Relaxed surfaces of Mo2S3 (P21/m)

Miller indices refer to the conventional cell with roughly a = 6.1 Å, b = 3.2 Å, c = 8.6 Å, beta = 102.4°. A slab's termination, or an adsorbate's site, needn't be the most stable one. Unless it was free, the lattice is the bulk crystal's, which may come from another functional.

A (10-1) slab (8 Mo and 12 S atoms), relaxed in RPBE:
20
Lattice="3.2255 0 0 0 9.5403 0 0 0 23.6751" pbc="T T F"
S 2.419 3.697 7.338
S 0.806 6.821 7.3
S 2.419 0.196 7.891
Mo 0.806 1.95 8.172
Mo 0.806 5.036 8.854
Mo 2.419 7.329 8.996
Mo 2.419 0.917 10.207
S 0.806 2.7 10.349
S 2.419 5.548 10.518
S 0.806 8.562 10.742
S 2.419 0.979 12.933
S 0.806 3.992 13.157
S 2.419 6.84 13.326
Mo 0.806 8.624 13.468
Mo 0.806 2.212 14.679
Mo 2.419 4.504 14.821
Mo 2.419 7.59 15.503
S 0.806 9.344 15.785
S 0.806 5.844 16.337
S 2.419 2.72 16.375

A (10-1) slab with H added as an adsorbate (1 H, 16 Mo and 24 S atoms), relaxed in RPBE with the first 22 atoms held:
41
Lattice="6.451 0 0 0 9.5403 0 0 0 23.6751" pbc="T T F"
S 0.806 6.821 6.05
S 4.032 6.821 6.05
S 2.419 3.697 6.088
S 5.645 3.697 6.088
S 2.419 0.196 6.641
S 5.645 0.196 6.641
Mo 0.806 1.95 6.922
Mo 4.032 1.95 6.922
Mo 0.806 5.036 7.604
Mo 4.032 5.036 7.604
Mo 2.419 7.329 7.746
Mo 5.645 7.329 7.746
Mo 2.419 0.917 8.957
Mo 5.645 0.917 8.957
S 0.806 2.7 9.099
S 4.032 2.7 9.099
S 2.419 5.548 9.268
S 5.645 5.548 9.268
S 0.806 8.562 9.492
S 4.032 8.562 9.492
S 2.419 0.979 11.683
S 5.645 0.979 11.683
S 0.813 3.999 11.903
S 4.025 3.999 11.903
S 2.419 6.767 12.098
S 5.645 6.943 12.072
Mo 0.948 8.619 12.239
Mo 3.89 8.619 12.239
Mo 0.817 2.226 13.438
Mo 4.021 2.226 13.438
Mo 5.645 4.497 13.565
Mo 2.419 4.556 13.57
Mo 5.645 7.615 14.271
Mo 2.419 7.623 14.363
S 0.808 9.372 14.526
S 4.03 9.372 14.526
S 5.645 2.732 15.121
S 2.419 2.76 15.143
S 0.74 5.833 15.09
S 4.099 5.833 15.09
H 2.419 7.798 16.085

A (10-1) slab (16 Mo and 24 S atoms), relaxed in RPBE with the first 22 atoms held:
40
Lattice="6.451 0 0 0 9.5403 0 0 0 23.6751" pbc="T T F"
S 0.806 6.821 6.05
S 4.032 6.821 6.05
S 2.419 3.697 6.088
S 5.645 3.697 6.088
S 2.419 0.196 6.641
S 5.645 0.196 6.641
Mo 0.806 1.95 6.922
Mo 4.032 1.95 6.922
Mo 0.806 5.036 7.604
Mo 4.032 5.036 7.604
Mo 2.419 7.329 7.746
Mo 5.645 7.329 7.746
Mo 2.419 0.917 8.957
Mo 5.645 0.917 8.957
S 0.806 2.7 9.099
S 4.032 2.7 9.099
S 2.419 5.548 9.268
S 5.645 5.548 9.268
S 0.806 8.562 9.492
S 4.032 8.562 9.492
S 2.419 0.979 11.683
S 5.645 0.979 11.683
S 0.796 3.987 11.932
S 4.042 3.987 11.932
S 5.645 6.949 12.044
S 2.419 6.773 12.12
Mo 0.934 8.636 12.218
Mo 3.904 8.636 12.218
Mo 0.818 2.198 13.443
Mo 4.021 2.198 13.443
Mo 2.419 4.539 13.578
Mo 5.645 4.495 13.619
Mo 5.645 7.609 14.245
Mo 2.419 7.57 14.294
S 0.821 9.346 14.537
S 4.018 9.346 14.537
S 2.419 2.746 15.143
S 5.645 2.698 15.133
S 0.769 5.85 15.103
S 4.069 5.85 15.103

A (10-1) slab with S added as an adsorbate (16 Mo and 25 S atoms), relaxed in RPBE with the first 22 atoms held:
41
Lattice="6.451 0 0 0 9.5403 0 0 0 23.6751" pbc="T T F"
S 0.806 6.821 6.05
S 4.032 6.821 6.05
S 2.419 3.697 6.088
S 5.645 3.697 6.088
S 2.419 0.196 6.641
S 5.645 0.196 6.641
Mo 0.806 1.95 6.922
Mo 4.032 1.95 6.922
Mo 0.806 5.036 7.604
Mo 4.032 5.036 7.604
Mo 2.419 7.329 7.746
Mo 5.645 7.329 7.746
Mo 2.419 0.917 8.957
Mo 5.645 0.917 8.957
S 0.806 2.7 9.099
S 4.032 2.7 9.099
S 2.419 5.548 9.268
S 5.645 5.548 9.268
S 0.806 8.562 9.492
S 4.032 8.562 9.492
S 2.419 0.979 11.683
S 5.645 0.979 11.683
S 4.032 3.904 11.82
S 0.806 4.094 11.895
S 2.442 6.85 12.195
S 5.622 6.85 12.195
Mo 0.806 8.624 12.208
Mo 4.032 8.625 12.311
Mo 0.806 2.307 13.422
Mo 4.032 2.201 13.452
Mo 2.527 4.505 13.497
Mo 5.537 4.505 13.497
S 0.806 0.008 14.397
Mo 2.211 7.658 14.397
Mo 5.853 7.658 14.397
S 4.032 9.307 14.639
S 0.806 5.727 15.043
S 2.432 2.766 15.12
S 5.632 2.766 15.12
S 4.032 5.923 15.101
S 0.806 7.456 16.556

A (10-1) slab with S added as an adsorbate (16 Mo and 25 S atoms), relaxed in RPBE with the first 22 atoms held:
41
Lattice="6.451 0 0 0 9.5403 0 0 0 23.6751" pbc="T T F"
S 0.806 6.821 6.05
S 4.032 6.821 6.05
S 2.419 3.697 6.088
S 5.645 3.697 6.088
S 2.419 0.196 6.641
S 5.645 0.196 6.641
Mo 0.806 1.95 6.922
Mo 4.032 1.95 6.922
Mo 0.806 5.036 7.604
Mo 4.032 5.036 7.604
Mo 2.419 7.329 7.746
Mo 5.645 7.329 7.746
Mo 2.419 0.917 8.957
Mo 5.645 0.917 8.957
S 0.806 2.7 9.099
S 4.032 2.7 9.099
S 2.419 5.548 9.268
S 5.645 5.548 9.268
S 0.806 8.562 9.492
S 4.032 8.562 9.492
S 2.419 0.979 11.683
S 5.645 0.979 11.683
S 4.056 3.916 11.838
S 0.84 4.094 11.899
S 2.451 6.947 12.17
Mo 0.672 8.636 12.218
S 5.633 6.795 12.251
Mo 4.173 8.641 12.322
Mo 0.848 2.311 13.435
Mo 4.052 2.215 13.477
Mo 2.543 4.522 13.506
Mo 5.58 4.511 13.51
S 0.834 0.019 14.402
Mo 2.244 7.678 14.396
Mo 5.897 7.664 14.447
S 4.069 9.322 14.649
S 2.458 2.796 15.137
S 5.666 2.771 15.136
S 0.857 5.739 15.065
S 4.059 5.933 15.118
S 0.864 7.551 16.577

A (10-1) slab (16 Mo and 24 S atoms), relaxed in RPBE with the first 22 atoms held:
40
Lattice="6.451 0 0 0 9.5403 0 0 0 23.6751" pbc="T T F"
S 0.806 6.821 6.05
S 4.032 6.821 6.05
S 2.419 3.697 6.088
S 5.645 3.697 6.088
S 2.419 0.196 6.641
S 5.645 0.196 6.641
Mo 0.806 1.95 6.922
Mo 4.032 1.95 6.922
Mo 0.806 5.036 7.604
Mo 4.032 5.036 7.604
Mo 2.419 7.329 7.746
Mo 5.645 7.329 7.746
Mo 2.419 0.917 8.957
Mo 5.645 0.917 8.957
S 0.806 2.7 9.099
S 4.032 2.7 9.099
S 2.419 5.548 9.268
S 5.645 5.548 9.268
S 0.806 8.562 9.492
S 4.032 8.562 9.492
S 2.419 0.979 11.683
S 5.645 0.979 11.683
S 4.054 3.892 11.885
S 0.839 4.073 11.982
S 5.633 6.776 12.145
S 2.433 6.959 12.067
Mo 0.673 8.644 12.203
Mo 4.162 8.636 12.274
Mo 4.153 2.147 13.439
Mo 0.734 2.215 13.408
Mo 2.561 4.488 13.611
Mo 5.551 4.551 13.567
Mo 2.289 7.607 14.272
Mo 5.838 7.565 14.321
S 0.807 9.437 14.505
S 4.08 9.24 14.602
S 2.45 2.653 15.069
S 0.877 5.812 15.128
S 4.024 5.904 15.094
S 5.655 2.8 15.164

A (10-1) slab with H added as an adsorbate (1 H, 16 Mo and 24 S atoms), relaxed in RPBE with the first 22 atoms held:
41
Lattice="6.451 0 0 0 9.5403 0 0 0 23.6751" pbc="T T F"
S 0.806 6.821 6.05
S 4.032 6.821 6.05
S 2.419 3.697 6.088
S 5.645 3.697 6.088
S 2.419 0.196 6.641
S 5.645 0.196 6.641
Mo 0.806 1.95 6.922
Mo 4.032 1.95 6.922
Mo 0.806 5.036 7.604
Mo 4.032 5.036 7.604
Mo 2.419 7.329 7.746
Mo 5.645 7.329 7.746
Mo 2.419 0.917 8.957
Mo 5.645 0.917 8.957
S 0.806 2.7 9.099
S 4.032 2.7 9.099
S 2.419 5.548 9.268
S 5.645 5.548 9.268
S 0.806 8.562 9.492
S 4.032 8.562 9.492
S 2.419 0.979 11.683
S 5.645 0.979 11.683
S 0.833 4.006 11.895
S 4.074 3.986 11.908
S 5.662 6.769 12.123
S 2.431 6.954 12.088
Mo 0.661 8.637 12.218
Mo 4.19 8.613 12.278
Mo 0.8 2.231 13.437
Mo 4.104 2.219 13.449
Mo 2.448 4.493 13.558
Mo 5.685 4.548 13.563
Mo 2.319 7.607 14.289
Mo 5.816 7.605 14.398
S 0.834 9.44 14.484
S 4.074 9.282 14.583
S 2.453 2.717 15.109
S 0.922 5.795 15.127
S 4.012 5.888 15.08
S 5.675 2.777 15.16
H 5.866 7.791 16.121

A (10-1) slab (16 Mo and 24 S atoms), relaxed in RPBE with the first 22 atoms held:
40
Lattice="6.451 0 0 0 9.5403 0 0 0 23.6751" pbc="T T F"
S 0.806 6.821 6.05
S 4.032 6.821 6.05
S 2.419 3.697 6.088
S 5.645 3.697 6.088
S 2.419 0.196 6.641
S 5.645 0.196 6.641
Mo 0.806 1.95 6.922
Mo 4.032 1.95 6.922
Mo 0.806 5.036 7.604
Mo 4.032 5.036 7.604
Mo 2.419 7.329 7.746
Mo 5.645 7.329 7.746
Mo 2.419 0.917 8.957
Mo 5.645 0.917 8.957
S 0.806 2.7 9.099
S 4.032 2.7 9.099
S 2.419 5.548 9.268
S 5.645 5.548 9.268
S 0.806 8.562 9.492
S 4.032 8.562 9.492
S 2.419 0.979 11.683
S 5.645 0.979 11.683
S 0.844 4.004 11.918
S 4.06 3.975 11.925
S 2.43 6.955 12.07
S 5.666 6.779 12.15
Mo 0.678 8.658 12.199
Mo 4.175 8.629 12.268
Mo 0.793 2.212 13.432
Mo 4.107 2.199 13.447
Mo 2.454 4.503 13.591
Mo 5.675 4.538 13.565
Mo 2.299 7.606 14.274
Mo 5.847 7.57 14.328
S 0.824 9.441 14.498
S 4.082 9.25 14.595
S 2.452 2.702 15.108
S 0.885 5.81 15.146
S 4.043 5.95 15.084
S 5.672 2.775 15.155
